Relaxed structures: Cmc21 Rb2Se3(010) on Fm-3m SrO(100)

1 cell of Rb2Se3(010) on 5 of SrO(100), with [001] along [01-3]; the film is strained by +4.3% and +3.3% in the plane and −2.4% along its normal. The learned potential PET-MAD placed the film on the substrate, for up to three pairs of terminations. DFT then relaxed up to 6 Å on each side of the interface, with the rest of the substrate held and the rest of the film rigid, and the same atoms of each slab alone.

The interface (35 O, 20 Rb, 30 Se and 35 Sr atoms), relaxed in r2SCAN+rVV10:
120
Lattice="3.6408 7.2816 0 -7.2816 3.6408 0 0 0 56" pbc="T T F"
Sr 0 0 6.775
O -1.821 1.816 6.846
Sr -3.641 3.641 6.775
Sr 0 3.641 6.775
O -5.462 5.457 6.846
O -1.822 5.457 6.846
O 1.819 5.457 6.846
Sr -3.641 7.282 6.775
Sr 0 7.282 6.775
O -1.822 9.098 6.846
O -0.001 0.001 9.326
Sr -1.82 1.822 9.325
O -3.642 3.642 9.326
O -0.001 3.642 9.326
Sr -5.461 5.463 9.325
Sr -1.82 5.463 9.325
Sr 1.821 5.463 9.325
O -3.642 7.283 9.326
O -0.001 7.283 9.326
Sr -1.82 9.104 9.325
Sr 0 0 11.906
O -1.82 1.82 11.906
Sr -3.641 3.641 11.906
Sr 0 3.641 11.906
O -5.461 5.461 11.906
O -1.82 5.461 11.906
O 1.82 5.461 11.906
Sr -3.641 7.282 11.906
Sr 0 7.282 11.906
O -1.82 9.102 11.906
O 0 0 14.481
Sr -1.82 1.82 14.481
O -3.641 3.641 14.481
O 0 3.641 14.481
Sr -5.461 5.461 14.481
Sr -1.82 5.461 14.481
Sr 1.82 5.461 14.481
O -3.641 7.282 14.481
O 0 7.282 14.481
Sr -1.82 9.102 14.481
Sr 0 0 17.055
O -1.82 1.82 17.055
Sr -3.641 3.641 17.055
Sr 0 3.641 17.055
O -5.461 5.461 17.055
O -1.82 5.461 17.055
O 1.82 5.461 17.055
Sr -3.641 7.282 17.055
Sr 0 7.282 17.055
O -1.82 9.102 17.055
O -7.275 3.651 19.647
Sr -5.46 5.461 19.641
Sr 1.812 5.485 19.597
O -3.649 7.274 19.642
O 0.002 7.278 19.639
Sr -1.806 9.086 19.579
Sr -1.818 1.802 19.659
O -3.628 3.647 19.657
O -0.008 3.638 19.665
Sr -1.822 5.474 19.653
O 1.794 5.473 22.036
O -1.793 9.089 21.983
Sr -3.677 3.59 22.141
Sr 0.035 3.688 22.14
Sr -3.646 7.37 22.145
O -1.775 1.834 22.225
O -1.878 5.443 22.218
O -5.451 5.47 22.195
Sr -3.601 10.839 22.177
Sr -0.017 7.284 22.284
Rb -0.942 1.717 24.953
Rb -3.144 5.625 25.003
Se -3.607 9.229 25.251
Se -0.28 7.483 25.614
Se -1.334 9.609 25.88
Se 0.523 4.157 26.834
Se -5.674 5.737 27.372
Se -1.749 3.801 27.511
Rb 2.233 7.327 28.038
Rb -2.473 7.291 28.321
Rb -4.265 3.573 29.887
Rb 0.413 3.831 30.173
Se 0.109 7.419 30.843
Se -3.813 9.36 30.849
Se 2.409 7.804 31.368
Se -3.056 5.98 32.122
Se -1.993 3.899 32.647
Se -5.358 5.601 32.65
Rb -1.405 9.291 33.319
Rb 1.197 5.397 33.603
Rb -0.624 1.753 35.164
Rb -3.228 5.651 35.45
Se -0.172 7.539 36.125
Se -3.532 9.24 36.12
Se -1.231 9.624 36.645
Se 0.585 4.16 37.398
Se -1.717 3.78 37.927
Se -5.633 5.72 37.924
Rb 2.235 7.471 38.596
Rb -2.444 7.218 38.88
Rb -4.265 3.573 40.441
Rb 0.413 3.831 40.726
Se 0.109 7.419 41.397
Se -3.813 9.36 41.402
Se 2.409 7.804 41.922
Se -3.056 5.98 42.675
Se -1.993 3.899 43.2
Se -5.358 5.601 43.204
Rb -1.405 9.291 43.873
Rb 1.197 5.397 44.157
Rb -0.604 1.794 45.665
Rb -3.249 5.596 45.96
Se -0.15 7.546 46.742
Se -3.561 9.247 46.745
Se -1.249 9.615 47.262
Se 0.573 4.162 47.996
Se -1.731 3.777 48.482
Se -5.628 5.728 48.472
Rb 2.36 7.721 49.108
Rb -2.544 7.01 49.227

The strained slab of Cmc21 Rb2Se3(010) alone (20 Rb and 30 Se atoms), relaxed in r2SCAN+rVV10:
50
Lattice="3.6408 7.2816 0 -7.2816 3.6408 0 0 0 38.4" pbc="T T F"
Rb -0.695 1.587 7.019
Rb -3.085 5.897 7.12
Se -3.52 9.241 7.746
Se -0.154 7.559 7.757
Se -1.213 9.648 8.212
Se 0.605 4.192 9.007
Se -1.706 3.795 9.513
Se -5.603 5.748 9.508
Rb 2.244 7.437 10.251
Rb -2.399 7.278 10.533
Rb -4.243 3.587 12.064
Rb 0.434 3.844 12.35
Se 0.131 7.433 13.02
Se -3.791 9.373 13.025
Se 2.431 7.817 13.545
Se -3.034 5.994 14.298
Se -1.971 3.913 14.823
Se -5.336 5.614 14.827
Rb -1.384 9.305 15.496
Rb 1.219 5.411 15.78
Rb -0.603 1.766 17.341
Rb -3.206 5.665 17.626
Se -0.15 7.553 18.302
Se -3.51 9.253 18.297
Se -1.21 9.638 18.822
Se 0.607 4.173 19.575
Se -1.695 3.794 20.104
Se -5.612 5.733 20.1
Rb 2.257 7.484 20.773
Rb -2.422 7.231 21.057
Rb -4.243 3.587 22.617
Rb 0.434 3.844 22.903
Se 0.131 7.433 23.573
Se -3.791 9.373 23.579
Se 2.431 7.817 24.099
Se -3.034 5.994 24.852
Se -1.971 3.913 25.377
Se -5.336 5.614 25.38
Rb -1.384 9.305 26.049
Rb 1.219 5.411 26.334
Rb -0.582 1.808 27.842
Rb -3.228 5.609 28.137
Se -0.129 7.559 28.919
Se -3.539 9.26 28.922
Se -1.227 9.629 29.438
Se 0.595 4.176 30.173
Se -5.607 5.742 30.648
Se -1.709 3.79 30.658
Rb 2.382 7.734 31.285
Rb -2.522 7.023 31.404
